Relaxed point defects in TlCuPS3 (P21/c)

Each is one defect in a periodic cell, named by the atoms that it adds and removes. Nearby atoms may have rearranged, and its site needn't be the most stable one. Unless it was free, the lattice is the bulk crystal's, which may come from another functional.

Tl in place of one S atom (Cu8P8S23Tl9, charge -1), relaxed in r2SCAN:
48
Lattice="-7.2814 0 8.4773 7.8951 0 8.3467 -7.5883 8.644 0.0653" pbc="T T T"
Tl -3.081 4.49 1.394
Tl -0.409 0.294 2.278
Cu -4.565 6.905 2.44
P -7.642 5.343 3.612
S -6.195 6.723 4.004
S -5.544 2.689 4.072
S 1.741 2.431 4.228
Tl -2.902 5.864 4.326
S -1.616 2.497 4.384
P 0.101 3.587 4.76
S -3.698 8.448 5.901
S -11.237 8.347 6.07
Cu -2.191 1.425 6.22
Tl 0.689 0.095 6.343
Cu -1.576 5.478 6.549
Cu -8.66 5.702 6.463
S -7.133 4.093 6.737
S 0.298 4.252 6.668
Tl -3.948 3.835 6.766
P -3.583 7.757 7.813
P -10.943 7.683 7.949
S 5.869 1.831 8.225
S -1.895 6.745 8.348
S -9.123 6.807 8.3
S -1.771 1.956 8.394
S 2.464 2.073 8.461
S -5.245 6.783 8.464
S -5.171 1.671 8.729
S -12.489 6.583 8.705
P 4.156 0.977 8.935
P -3.343 0.861 9.147
S -7.153 4.439 10.077
S 0.184 4.677 10.051
Cu 1.779 3.104 10.282
Tl 0.133 0.398 10.506
Cu -5.785 2.75 10.523
Tl -3.107 4.563 10.479
Cu -4.854 7.339 10.627
S 4.227 0.366 10.847
S -3.082 0.247 11.029
P -7.328 5.38 11.897
S -5.502 6.295 12.442
S -0.988 2.303 12.743
S -1.498 6.07 12.706
P 0.647 3.495 13.17
Cu -1.812 1.39 14.548
Tl -3.788 4.174 14.644
Tl -6.56 7.999 14.901

Tl in place of one S atom (Cu8P8S23Tl9, charge +2, atomic moments summing to 0.7 μB), relaxed in r2SCAN:
48
Lattice="-7.2814 0 8.4773 7.8951 0 8.3467 -7.5883 8.644 0.0653" pbc="T T T"
Tl -3.757 4.697 2.122
Tl -8.202 8.509 2.132
Cu -5.122 7.414 2.248
P -7.449 5.291 3.645
S -5.732 6.344 4.086
S -1.6 2.57 4.285
S -9.096 6.291 4.312
S 1.779 2.414 4.369
P 0.125 3.527 4.842
S -3.74 8.384 5.923
S -11.199 8.367 5.955
Cu -2.191 1.458 6.113
Tl -3.973 4.284 6.269
Cu -1.151 5.839 6.402
Tl -6.942 8.556 6.377
Cu -8.663 5.794 6.458
S 0.289 4.138 6.751
S -7.174 4.15 6.759
P -3.612 7.73 7.82
P -11.039 7.718 7.858
S 5.695 1.923 8.258
S -1.706 1.975 8.264
S -9.345 6.682 8.349
S -1.883 6.709 8.279
S -5.062 2.002 8.525
S 2.358 1.963 8.538
S -5.259 6.71 8.488
S -12.718 6.783 8.573
P -3.331 0.976 8.926
P 4.058 0.928 8.996
Tl -7.474 3.657 9.807
S 0.319 4.646 10.081
Cu 1.743 2.936 10.412
Tl -2.809 4.5 10.488
Cu -4.858 7.197 10.631
Tl -0.063 0.281 10.671
Cu -5.279 1.949 10.745
S 4.229 0.26 10.889
S -3.33 0.458 10.91
P -7.148 5.457 12.138
S 2.155 2.393 12.554
S -5.382 6.36 12.602
S -1.209 2.43 12.792
S -8.808 6.462 12.773
P 0.528 3.43 13.222
Cu -1.957 1.411 14.588
Tl -6.448 8.578 14.745
Tl -3.769 4.192 14.848

Tl in place of one S atom (Cu8P8S23Tl9, charge -2, atomic moments summing to 0.4 μB), relaxed in r2SCAN:
48
Lattice="-7.2814 0 8.4773 7.8951 0 8.3467 -7.5883 8.644 0.0653" pbc="T T T"
Tl -3.122 4.482 1.668
Tl -0.363 0.254 2.191
Cu -4.518 6.973 2.454
P -7.621 5.338 3.607
S -6.141 6.678 4.013
S -5.665 2.552 4.085
S 1.796 2.36 4.232
Tl -2.559 6.275 4.294
S -1.557 2.45 4.367
P 0.166 3.533 4.745
S -3.819 8.489 5.981
S -11.226 8.336 6.056
Cu -2.141 1.383 6.197
Tl 0.636 0.049 6.444
Tl -3.724 3.889 6.407
Cu -8.659 5.703 6.461
Cu -1.338 5.674 6.509
S -7.12 4.105 6.733
S 0.342 4.201 6.659
P -10.969 7.7 7.947
P -3.618 7.768 7.868
S 5.842 1.852 8.225
S -1.727 1.968 8.345
S -9.171 6.763 8.311
S -1.918 6.742 8.374
S 2.449 2.062 8.492
S -5.258 6.782 8.543
S -5.14 1.793 8.614
S -12.497 6.621 8.745
P 4.144 0.995 8.971
P -3.345 0.944 9.063
S -7.129 4.357 10.063
S 0.178 4.658 10.054
Cu 1.689 3.017 10.309
Cu -5.747 2.676 10.523
Tl -3.155 4.513 10.502
Cu -4.821 7.359 10.691
Tl -0.163 0.088 10.787
S 4.251 0.391 10.886
S -3.15 0.386 10.977
P -7.265 5.315 11.872
S -5.413 6.181 12.44
S -1.469 6.097 12.698
S -1.112 2.38 12.764
P 0.589 3.482 13.182
Tl -6.889 8.005 14.493
Cu -1.879 1.385 14.552
Tl -3.798 4.209 14.769

Cu in place of one Tl atom (Cu9P8S24Tl7, charge -2), loosely relaxed in r2SCAN:
48
Lattice="-7.2814 0 8.4773 7.8951 0 8.3467 -7.5883 8.644 0.0653" pbc="T T T"
Tl -3.382 4.644 1.919
Cu -5.728 8.062 2.458
Cu -0.36 0.172 3.149
P -7.3 5.406 3.539
S -5.484 6.218 3.935
S -8.823 6.623 4.206
S -1.32 2.051 4.406
P 0.307 3.289 4.829
S -3.568 8.399 5.759
Tl -6.666 8.506 5.993
S -11.274 8.436 6.067
Tl -4.07 4.056 6.235
Cu -1.176 5.746 6.211
Cu -2.058 1.309 6.322
Cu -8.522 5.97 6.357
S -7.219 4.138 6.689
S 0.289 4.111 6.668
P -3.549 7.724 7.657
P -11.038 7.765 7.943
S -1.879 6.64 8.098
S 5.478 2.126 8.199
S -9.306 6.684 8.287
S -5.197 6.663 8.25
Tl -7.096 0.297 8.422
S -1.472 1.794 8.437
S 2.195 1.835 8.473
S -12.582 6.738 8.733
S -4.724 2.264 8.824
P 3.99 0.92 8.885
P -3.193 0.958 9.138
S 0.319 4.732 10.001
S -7.341 4.038 10.12
Cu 1.631 2.937 10.296
Tl -2.925 4.542 10.43
Cu -4.844 7.138 10.418
Tl -0.031 0.055 10.723
Cu -6.161 1.875 10.671
S 4.179 0.211 10.756
S -3.165 0.23 11.002
P -7.143 4.969 11.872
S -5.461 6.085 12.24
S 2.018 2.393 12.448
S -8.79 6.034 12.496
S -1.314 2.618 12.677
S -5.227 2.431 12.813
P 0.468 3.532 13.124
Cu -2.016 1.607 14.502
Tl -3.841 4.264 14.942

Cu in place of one Tl atom (Cu9P8S24Tl7, charge -1, atomic moments summing to 0.5 μB), loosely relaxed in r2SCAN:
48
Lattice="-7.2814 0 8.4773 7.8951 0 8.3467 -7.5883 8.644 0.0653" pbc="T T T"
Tl -0.09 0.099 0.568
Tl -3.356 4.633 1.902
Cu -5.52 7.926 2.464
Cu -0.213 0.15 3.382
P -7.3 5.403 3.534
S -5.494 6.221 3.98
S -8.79 6.667 4.197
S -1.294 2.029 4.342
P 0.309 3.287 4.814
S -3.624 8.406 5.734
S -11.3 8.401 6.012
Cu -2.109 1.303 6.237
Tl -4.089 4.006 6.238
Cu -1.162 5.742 6.174
Cu -8.521 5.973 6.344
Tl -6.724 8.51 6.295
S -7.227 4.138 6.677
S 0.28 4.097 6.654
P -3.555 7.728 7.625
P -11.079 7.764 7.9
S -1.89 6.619 8.045
S 5.521 2.116 8.124
S -1.559 1.852 8.35
S -9.363 6.663 8.261
S -5.181 6.664 8.276
S 2.23 1.875 8.45
S -4.856 2.131 8.746
S -12.653 6.78 8.707
P 4.017 0.935 8.847
P -3.23 0.944 9.08
S 0.319 4.751 9.988
S -7.314 4.081 10.098
Cu 1.653 2.968 10.281
Tl -2.937 4.492 10.353
Cu -4.79 7.166 10.432
Tl 0.008 0.104 10.736
S 4.236 0.236 10.719
Cu -6.033 2.08 10.702
S -3.122 0.276 10.967
P -7.116 4.993 11.867
S -5.42 6.084 12.241
S 2.018 2.399 12.429
S -8.768 6.056 12.471
S -1.319 2.635 12.642
S -5.24 2.367 12.818
P 0.464 3.532 13.112
Cu -2.056 1.614 14.443
Tl -3.85 4.34 14.883

Cu in place of one P atom (Cu9P7S24Tl8, charge +2), relaxed in r2SCAN:
48
Lattice="-7.2814 0 8.4773 7.8951 0 8.3467 -7.5883 8.644 0.0653" pbc="T T T"
Tl -3.667 4.676 2.044
Tl -0.423 0.133 2.071
Cu -5.139 7.3 2.213
P -7.479 5.257 3.572
S -5.76 6.267 4.052
S 1.87 2.276 4.24
S -9.112 6.291 4.239
S -1.523 2.254 4.361
P 0.188 3.187 4.846
S -2.233 6.397 4.879
S -3.183 8.085 5.763
S -11.321 8.357 5.959
Cu -2.272 1.388 6.235
Tl -7.035 8.308 6.2
Tl -4.182 3.929 6.442
Cu -8.734 5.766 6.403
S 0.413 4.137 6.636
S -7.289 4.064 6.713
Cu -1.263 5.542 6.692
P -3.41 7.636 7.861
P -11.144 7.715 7.873
S 5.805 2.006 8.148
S -9.411 6.697 8.287
S -5.154 6.724 8.293
S -1.839 1.937 8.367
S 2.417 1.938 8.394
S -12.776 6.69 8.548
S -1.76 6.655 8.514
S -5.228 1.95 8.703
P 4.176 1.002 8.843
P -3.47 0.926 9.065
S 0.292 4.582 10.023
Cu 1.706 2.861 10.284
Cu -4.69 7.42 10.401
Tl -0.14 0.082 10.513
Cu -5.721 3.036 10.554
Tl -2.896 4.429 10.565
S 4.32 0.432 10.764
S -3.298 0.265 10.955
S -6.815 5.001 10.972
S -5.351 6.141 12.027
S 2.099 2.364 12.467
S -1.234 2.393 12.675
P 0.481 3.412 13.15
Cu -7.355 5.447 13.079
Cu -1.629 1.254 14.523
Tl 1.172 0.035 14.704
Tl -3.482 4.056 14.704

Cu in place of one P atom (Cu9P7S24Tl8, charge +4), loosely relaxed in r2SCAN:
48
Lattice="-7.2814 0 8.4773 7.8951 0 8.3467 -7.5883 8.644 0.0653" pbc="T T T"
Tl -3.797 4.671 1.957
Tl -0.487 0.081 2.106
Cu -5.156 7.328 2.223
P -7.444 5.269 3.612
S 1.603 2.139 4.077
S -5.739 6.304 4.085
S -1.782 2.419 4.291
P 0.011 3.116 4.818
S -2.098 6.65 4.815
S -3.164 8.167 5.777
S -11.366 8.389 5.949
Cu -2.307 1.407 6.178
Tl -7.217 8.276 6.209
Tl -4.176 4.118 6.302
Cu -8.788 5.697 6.396
Cu -1.198 5.653 6.548
S 0.371 4.119 6.567
S -7.335 4.009 6.741
P -3.396 7.62 7.822
P -11.187 7.72 7.861
S -5.176 6.712 8.22
S -1.756 1.875 8.313
S -9.493 6.639 8.26
S 2.291 1.864 8.385
S 5.677 1.957 8.356
S -1.76 6.628 8.445
S -12.849 6.76 8.548
S -5.141 2.042 8.634
P 4.017 0.91 8.863
P -3.435 0.941 9.019
S 0.35 4.59 10.046
Cu 1.72 2.818 10.32
Cu -4.951 7.065 10.441
Cu -5.439 3.131 10.543
Tl -2.604 4.238 10.463
Tl -0.243 0.103 10.552
S 4.051 0.138 10.747
S -3.323 0.313 10.929
S -6.138 5.218 11.023
S 2.134 2.373 12.504
S -4.942 6.205 12.493
S -1.217 6.262 12.578
S -1.218 2.366 12.674
Cu -7.022 5.411 13.083
P 0.498 3.399 13.162
Cu -1.64 1.434 14.633
Tl -3.439 3.974 14.723
Tl 1.117 0.185 14.869

Cu in place of one P atom (Cu9P7S24Tl8, charge -2, atomic moments summing to 1.6 μB), loosely relaxed in r2SCAN:
48
Lattice="-7.2814 0 8.4773 7.8951 0 8.3467 -7.5883 8.644 0.0653" pbc="T T T"
Tl -0.543 0.473 2.182
Cu -4.999 7.137 2.232
Tl -2.839 4.663 2.351
P -7.521 5.236 3.619
S -5.808 6.263 4.08
S 1.824 2.254 4.268
S -9.144 6.255 4.322
S -1.527 2.454 4.445
P 0.254 3.524 4.763
S -3.799 8.312 5.922
S -11.146 8.5 6.039
Cu -2.105 1.523 6.336
Tl -4.154 4.08 6.441
Cu -1.136 5.819 6.35
Tl -6.908 8.587 6.371
Cu -8.728 5.703 6.461
S -7.302 3.976 6.741
S 0.356 4.15 6.712
P -3.63 7.677 7.827
P -11.042 7.77 7.908
S 5.691 1.89 8.224
S -1.934 6.612 8.25
S -9.33 6.712 8.323
S 2.331 1.937 8.486
S -1.715 1.951 8.501
S -12.696 6.75 8.538
S -5.272 6.691 8.561
S -5.07 1.997 8.785
P 4.054 0.921 8.939
P -3.365 0.936 9.148
S -7.418 4.355 9.843
S 0.215 4.601 10.064
Cu 1.633 2.876 10.344
Cu -5.927 2.963 10.645
Tl -3.033 4.521 10.684
Cu -4.791 7.138 10.736
S 4.208 0.308 10.848
Tl -7.686 8.565 10.786
S -3.222 0.168 11.008
Cu -6.853 5.248 11.76
S 2.075 2.345 12.483
S -1.286 2.333 12.729
S -5.088 6.236 12.684
S -8.647 6.402 12.718
P 0.445 3.357 13.173
Tl -6.495 8.174 14.445
Cu -2.025 1.368 14.559
Tl -3.84 4.275 14.788

Cu in place of one P atom (Cu9P7S24Tl8, charge -4), loosely relaxed in r2SCAN:
48
Lattice="-7.2814 0 8.4773 7.8951 0 8.3467 -7.5883 8.644 0.0653" pbc="T T T"
Tl -0.495 0.613 2.151
Tl -2.648 4.562 2.327
Cu -4.952 7.109 2.264
P -7.533 5.255 3.632
S -5.808 6.278 4.098
S 1.757 2.267 4.249
S -1.574 2.361 4.443
S -9.135 6.271 4.369
S -1.645 6.479 4.418
P 0.161 3.605 4.713
S -11.124 8.367 6.048
S -3.839 8.445 5.979
Tl -3.932 4.148 6.155
Tl 0.695 0.055 6.282
Cu -2.078 1.384 6.322
Cu -8.638 5.689 6.473
Cu -1.185 5.762 6.475
S 0.272 4.072 6.745
S -7.206 3.979 6.76
P -11.013 7.685 7.927
P -3.601 7.763 7.863
S 5.67 2.004 8.251
S -9.319 6.592 8.348
S -1.87 6.785 8.316
S -1.619 1.835 8.464
S 2.306 1.986 8.497
S -12.679 6.703 8.583
S -5.192 6.69 8.567
S -4.956 1.944 8.696
P 4.043 1.008 8.973
P -3.286 0.866 9.121
S -7.246 4.36 9.866
S 0.18 4.648 10.075
Cu 1.603 2.943 10.337
Cu -5.84 2.812 10.557
Tl -3.43 4.541 10.693
Cu -4.754 7.257 10.731
Tl -7.653 8.143 10.779
S 4.203 0.426 10.881
S -3.173 0.138 10.997
Cu -7.162 5.428 11.857
S 2.081 2.373 12.455
S -5.091 6.189 12.602
S -1.265 2.371 12.751
P 0.467 3.381 13.191
Tl -6.553 7.988 14.331
Cu -2.049 1.487 14.591
Tl -3.965 4.299 14.683

Cu in place of one P atom (Cu9P7S24Tl8, charge +3, atomic moments summing to 0.8 μB), loosely relaxed in r2SCAN:
48
Lattice="-7.2814 0 8.4773 7.8951 0 8.3467 -7.5883 8.644 0.0653" pbc="T T T"
Tl -3.802 4.657 1.957
Tl -0.494 0.116 2.108
Cu -5.154 7.339 2.233
P -7.441 5.268 3.61
S 1.652 2.154 4.101
S -5.737 6.301 4.084
S -1.735 2.347 4.304
P 0.04 3.136 4.793
S -2.091 6.591 4.802
S -3.169 8.143 5.746
S -11.37 8.366 5.965
Cu -2.308 1.38 6.195
Tl -7.178 8.289 6.243
Tl -4.139 4.068 6.302
Cu -8.781 5.703 6.397
S 0.372 4.098 6.578
Cu -1.191 5.637 6.565
S -7.298 4.036 6.738
P -3.394 7.619 7.798
P -11.183 7.717 7.878
S -5.143 6.672 8.188
S -1.772 1.885 8.323
S 5.696 1.981 8.295
S -9.482 6.637 8.269
S 2.31 1.857 8.388
S -1.747 6.643 8.44
S -12.843 6.749 8.565
S -5.156 2.042 8.664
P 4.055 0.918 8.854
P -3.449 0.946 9.029
S 0.34 4.588 10.047
Cu 1.715 2.82 10.31
Cu -4.931 7.09 10.408
Cu -5.466 3.183 10.55
Tl -2.657 4.287 10.488
Tl -0.229 0.108 10.601
S 4.1 0.179 10.734
S -3.316 0.317 10.938
S -6.274 5.254 11.014
S 2.115 2.361 12.496
S -5.002 6.229 12.466
S -1.214 6.264 12.578
S -1.23 2.392 12.698
Cu -7.054 5.396 13.088
P 0.496 3.407 13.169
Cu -1.675 1.37 14.606
Tl -3.49 3.985 14.7
Tl 1.115 0.177 14.858

Cu in place of one P atom (Cu9P7S24Tl8, charge +1, atomic moments summing to 0.8 μB), loosely relaxed in r2SCAN:
48
Lattice="-7.2814 0 8.4773 7.8951 0 8.3467 -7.5883 8.644 0.0653" pbc="T T T"
Tl -3.633 4.617 2.065
Tl -0.355 0.272 2.249
Cu -5.124 7.303 2.288
P -7.436 5.261 3.624
S -5.732 6.277 4.129
S 1.718 2.397 4.194
S -9.08 6.281 4.28
S -1.582 2.26 4.427
P 0.057 3.435 4.884
S -2.276 6.29 4.879
S -3.099 8.133 5.759
S -11.373 8.272 6.012
Cu -2.311 1.311 6.248
Tl -7.056 8.462 6.227
Tl -4.112 3.894 6.434
Cu -8.709 5.742 6.446
Cu -1.079 5.548 6.588
S -7.241 4.05 6.74
S 0.324 3.875 6.866
P -3.29 7.642 7.823
P -11.166 7.663 7.928
S 5.843 2.056 8.182
S -5.01 6.694 8.242
S -9.43 6.64 8.326
S -1.852 1.886 8.375
S 2.466 1.882 8.42
S -1.608 6.692 8.433
S -12.802 6.67 8.641
S -5.225 1.934 8.696
P 4.254 0.977 8.852
P -3.484 0.894 9.091
S 0.344 4.576 10.075
Cu 1.783 2.853 10.304
Cu -4.597 7.405 10.367
Tl -0.152 0.052 10.51
Cu -5.839 3.041 10.514
Tl -2.864 4.456 10.517
S -6.868 5.032 10.507
S 4.391 0.397 10.773
S -3.323 0.294 11.004
S -5.509 6.082 11.815
S 2.124 2.349 12.499
Cu -7.612 5.555 12.626
S -1.213 2.421 12.677
P 0.509 3.408 13.176
Cu -1.582 1.317 14.546
Tl -3.814 4.077 14.648
Tl 1.147 0.074 14.909

Cu in place of one P atom (Cu9P7S24Tl8, charge -1, atomic moments summing to 0.8 μB), loosely relaxed in r2SCAN:
48
Lattice="-7.2814 0 8.4773 7.8951 0 8.3467 -7.5883 8.644 0.0653" pbc="T T T"
Tl -0.52 0.375 2.19
Cu -5.006 7.137 2.236
Tl -2.864 4.77 2.407
P -7.523 5.231 3.623
S -5.818 6.264 4.088
S 1.864 2.266 4.241
S -1.508 2.454 4.415
P 0.278 3.48 4.765
S -3.786 8.278 5.922
S -11.173 8.498 6.024
Cu -2.138 1.539 6.294
Cu -1.104 5.813 6.285
Tl -6.902 8.544 6.371
Tl -4.195 4.076 6.457
Cu -8.731 5.713 6.456
S 0.366 4.128 6.696
S -7.309 3.989 6.753
P -3.616 7.635 7.825
P -11.054 7.769 7.897
S 5.717 1.845 8.242
S -1.927 6.538 8.213
S -9.334 6.731 8.315
S 2.367 1.917 8.503
S -1.77 1.984 8.464
S -12.695 6.738 8.54
S -5.264 6.669 8.587
S -5.118 1.981 8.772
P 4.08 0.876 8.944
P -3.397 0.939 9.135
S -7.462 4.328 9.887
S 0.229 4.58 10.066
Cu 1.642 2.852 10.357
Cu -5.928 2.962 10.628
Tl -2.912 4.461 10.598
Tl -0.072 0.073 10.677
Cu -4.795 7.108 10.767
S 4.233 0.235 10.852
S -3.238 0.186 10.998
Cu -6.852 5.26 11.737
S 2.076 2.34 12.505
S -1.257 6.249 12.658
S -5.255 6.354 12.73
S -8.565 6.479 12.699
S -1.288 2.336 12.75
P 0.446 3.359 13.187
Cu -2.01 1.337 14.573
Tl -6.543 8.38 14.584
Tl -3.821 4.286 14.792

Cu in place of one P atom (Cu9P7S24Tl8, charge -3, atomic moments summing to 0.8 μB), relaxed in r2SCAN:
48
Lattice="-7.2814 0 8.4773 7.8951 0 8.3467 -7.5883 8.644 0.0653" pbc="T T T"
Tl -0.509 0.481 2.123
Tl -2.758 4.429 2.122
Cu -5.006 7.15 2.268
P -7.527 5.271 3.63
S -5.803 6.291 4.109
S 1.768 2.23 4.335
S -9.129 6.308 4.345
S -1.63 6.184 4.36
S -1.541 2.338 4.542
P 0.186 3.5 4.832
Tl -3.9 4.358 5.922
S -3.771 8.366 5.943
S -11.193 8.457 6.091
Cu -2.072 1.403 6.428
Tl -6.889 8.55 6.38
Cu -8.695 5.725 6.478
Cu -1.155 5.79 6.503
S -7.259 4.008 6.732
S 0.325 4.111 6.796
P -3.581 7.757 7.855
P -11.104 7.763 7.968
S 5.694 1.981 8.202
S -9.414 6.632 8.347
S -1.842 6.787 8.334
S 2.322 1.988 8.477
S -1.63 1.837 8.57
S -5.176 6.699 8.554
S -12.769 6.775 8.6
P 4.057 1.012 8.939
S -4.971 2.07 8.875
P -3.335 0.921 9.215
S -7.332 4.469 9.785
S 0.207 4.676 10.064
Cu 1.615 2.947 10.315
Tl -3.109 4.605 10.556
Cu -5.987 2.988 10.716
Cu -4.683 7.247 10.709
Tl -7.749 8.088 10.756
S 4.233 0.439 10.857
S -3.202 0.128 11.068
Cu -7.063 5.177 11.89
S 2.044 2.384 12.445
S -5.067 6.13 12.54
S -1.305 2.394 12.709
P 0.43 3.391 13.174
Tl -6.472 7.964 14.266
Cu -2.041 1.458 14.546
Tl -3.866 4.333 14.679

Cu in place of one S atom (Cu9P8S23Tl8, charge +1), relaxed in r2SCAN:
48
Lattice="-7.2814 0 8.4773 7.8951 0 8.3467 -7.5883 8.644 0.0653" pbc="T T T"
Tl -3.327 4.476 1.776
Tl -0.419 0.368 2.158
Cu -5.109 7.262 2.21
P -7.47 5.254 3.607
S -5.749 6.273 4.064
S -9.099 6.288 4.283
S -1.609 2.46 4.373
P 0.142 3.463 4.761
Cu -1.692 6.473 4.944
S -3.155 7.926 5.833
S -11.282 8.422 5.954
Cu -2.239 1.461 6.228
Tl -7.065 8.345 6.231
Tl -4.123 4.095 6.331
Cu -8.744 5.734 6.449
S 0.516 3.86 6.712
S -7.28 4.045 6.742
Cu -0.804 5.428 7.255
P -3.394 7.559 7.873
P -11.154 7.767 7.856
S 5.736 1.925 8.201
S -9.421 6.747 8.29
S 2.381 1.84 8.424
S -1.835 1.984 8.376
S -5.1 6.595 8.41
S -12.779 6.735 8.537
S -5.185 2.05 8.567
S -1.705 6.734 8.67
P 4.119 0.88 8.899
P -3.487 0.979 9.052
S 0.298 4.55 10.061
Cu 1.76 2.863 10.305
Cu -6.007 3.061 10.339
S -7.536 4.74 10.273
Tl -0.074 0.301 10.448
Tl -2.943 4.446 10.595
Cu -4.817 7.196 10.584
S 4.243 0.273 10.81
S -3.369 0.319 10.953
P -7.42 5.415 12.21
S 2.122 2.371 12.497
S -5.524 2.498 12.471
S -5.646 6.463 12.507
S -1.233 2.373 12.715
P 0.492 3.397 13.18
Cu -1.676 1.199 14.538
Tl -3.712 4.137 14.622
Tl -6.424 8.625 14.728

Cu in place of one S atom (Cu9P8S23Tl8, charge -1), loosely relaxed in r2SCAN:
48
Lattice="-7.2814 0 8.4773 7.8951 0 8.3467 -7.5883 8.644 0.0653" pbc="T T T"
Tl -3.335 4.921 1.784
Tl -0.436 0.106 2.056
Cu -5.222 7.254 2.217
P -7.523 5.24 3.697
S -5.778 6.237 4.101
S -1.326 2.263 4.45
S -9.104 6.28 4.49
P 0.334 3.357 4.944
S -4.077 0.226 5.947
S -3.645 8.273 5.877
Cu -2.319 1.598 6.292
Tl -4.207 3.889 6.291
Cu -1.104 5.712 6.323
Tl -6.881 8.38 6.403
Cu -8.536 5.775 6.603
S -7.228 3.852 6.705
S 0.391 4.096 6.814
P -3.49 7.66 7.784
P -11.256 7.899 7.802
S -1.776 6.637 8.214
S 5.773 1.887 8.287
S 2.419 1.921 8.458
S -1.927 2.009 8.468
S -5.16 6.655 8.473
S -13.006 6.962 8.523
S -8.555 6.238 8.765
S -5.294 2.224 8.869
P 4.123 0.887 8.965
P -3.617 1.007 9.099
Cu -7.061 5.076 9.814
S 0.189 4.662 10.111
Cu 1.583 2.894 10.246
Tl -2.842 4.517 10.49
Tl -7.842 8.615 10.499
Cu -4.803 7.136 10.633
Cu -5.708 3.216 10.774
S 4.245 0.238 10.865
S -3.38 0.223 10.952
P -6.933 5.056 12.004
S 1.947 2.263 12.36
S -8.686 6.035 12.603
S -5.345 6.256 12.587
S -1.413 2.438 12.746
S -5.248 2.387 12.833
P 0.399 3.308 13.142
Cu -1.938 1.372 14.602
Tl -6.781 8.427 14.559
Tl -3.72 4.313 14.908

Cu in place of one S atom (Cu9P8S23Tl8, charge -3), loosely relaxed in r2SCAN:
48
Lattice="-7.2814 0 8.4773 7.8951 0 8.3467 -7.5883 8.644 0.0653" pbc="T T T"
Tl -2.32 4.667 2.231
Cu -4.783 6.952 2.195
Tl -0.505 0.279 2.342
P -7.383 5.201 3.587
S -5.656 6.215 4.066
S 1.747 2.078 4.219
S -8.967 6.237 4.349
S -1.556 2.369 4.367
P 0.225 3.563 4.593
S -11.06 8.195 5.942
S -3.751 8.46 5.926
Cu -2.071 1.283 6.181
Tl -7.019 8.525 6.164
Cu -0.965 5.798 6.322
Tl -3.919 3.859 6.393
Cu -8.478 5.641 6.448
S 0.328 3.944 6.676
S -7.116 3.894 6.764
P -10.902 7.556 7.844
P -3.6 7.659 7.832
S -2.012 6.449 8.192
S 5.841 1.845 8.326
S -1.721 1.871 8.32
S -9.141 6.617 8.292
S 2.479 1.962 8.474
S -12.529 6.526 8.518
S -5.344 6.817 8.462
S -5.065 1.706 8.598
P -3.302 0.779 8.991
P 4.16 0.895 8.958
S -7.061 4.223 9.807
S 0.326 4.575 10.038
Cu 1.763 2.885 10.325
Cu -5.954 2.465 10.52
Tl -0.131 0.107 10.745
Tl -4.297 4.731 10.71
Cu -5.124 7.476 10.651
S -3.16 0.119 10.898
S 4.24 0.234 10.852
S 2.172 2.293 12.456
P -7.968 6.297 12.584
S -5.848 6.626 12.578
S -1.186 2.403 12.755
P 0.586 3.358 13.172
Cu -9.118 7.85 13.51
Cu -1.809 1.438 14.632
Tl -4.002 4.058 14.781
Tl -6.458 8.508 14.772

Cu in place of one S atom (Cu9P8S23Tl8, charge -2, atomic moments summing to 0.5 μB), loosely relaxed in r2SCAN:
48
Lattice="-7.2814 0 8.4773 7.8951 0 8.3467 -7.5883 8.644 0.0653" pbc="T T T"
Tl -3.163 5.022 1.89
Tl -0.401 0.206 2.038
Cu -5.228 7.186 2.156
P -7.565 5.235 3.69
S -5.827 6.248 4.072
S -1.372 2.333 4.334
S -1.471 6.154 4.302
S -9.142 6.27 4.496
P 0.297 3.425 4.84
S -3.994 0.122 5.881
S -3.654 8.339 5.922
Cu -2.238 1.499 6.18
Tl -4.197 3.742 6.318
Cu -1.129 5.727 6.452
Tl -6.93 8.403 6.506
Cu -8.541 5.773 6.605
S -7.22 3.849 6.728
S 0.331 4.059 6.764
P -11.25 7.717 7.712
P -3.484 7.719 7.822
S 5.739 1.967 8.349
S -1.759 6.729 8.3
S -1.813 1.822 8.373
S 2.387 1.942 8.476
S -5.136 6.664 8.491
S -13.073 6.95 8.472
S -5.148 2.089 8.812
S -8.444 6.264 8.765
P -3.509 0.833 9.001
P 4.099 0.935 9.004
Cu -6.904 5.09 9.803
S 0.131 4.63 10.116
Cu 1.522 2.867 10.265
Tl -3.008 4.505 10.48
Tl -7.775 8.552 10.551
Cu -5.612 3.199 10.665
Cu -4.823 7.135 10.671
S -3.307 0.086 10.878
S 4.214 0.27 10.896
P -7.015 5.211 11.978
S 1.911 2.256 12.38
S -5.37 6.302 12.662
S -5.29 2.43 12.774
S -1.444 2.454 12.78
P 0.37 3.319 13.165
Tl -6.797 8.448 14.543
Cu -1.952 1.44 14.669
Tl -3.829 4.459 14.921

P in place of one Tl atom (Cu8P9S24Tl7, charge -2), loosely relaxed in r2SCAN:
48
Lattice="-7.2814 0 8.4773 7.8951 0 8.3467 -7.5883 8.644 0.0653" pbc="T T T"
P 0.656 0.475 1.5
Tl -3.157 4.622 1.95
Cu -5.501 7.573 2.379
P -7.455 5.121 3.627
S -5.615 5.961 3.963
S -9.033 6.168 4.376
S -1.494 2.554 4.596
P 0.23 3.599 4.998
Tl -7.024 8.588 4.988
S -3.8 8.341 5.838
S -11.08 8.399 6.054
Tl -4.072 4.173 6.218
Cu -2.148 1.502 6.402
Cu -1.168 5.935 6.384
Cu -8.566 5.624 6.509
S -7.197 3.856 6.752
S 0.395 4.374 6.843
P -3.781 7.736 7.755
P -10.892 7.633 7.906
S 5.654 1.955 8.158
S -2.159 6.554 8.239
S -9.115 6.702 8.337
S -5.459 6.834 8.43
S 2.361 2.038 8.478
S -12.428 6.489 8.534
S -1.836 1.986 8.556
P 4.054 0.948 8.908
S -5.133 1.744 8.911
P -3.301 0.747 9.22
S 0.157 4.538 10.073
S -7.293 4.486 10.251
Cu 1.643 2.868 10.36
Tl 0.049 0.18 10.595
Tl -3.059 4.5 10.649
Cu -4.892 7.326 10.556
S 4.253 0.292 10.79
Cu -6.355 2.509 10.817
S -3.143 0.011 11.059
P -7.13 5.32 12.079
S 2.121 2.243 12.467
S -5.43 6.377 12.462
S -1.237 2.286 12.696
S -8.802 6.323 12.687
S -5.369 2.627 12.871
P 0.507 3.25 13.181
Cu -1.994 1.344 14.518
Tl -3.627 4.192 14.936
Tl -6.954 8.422 15.689
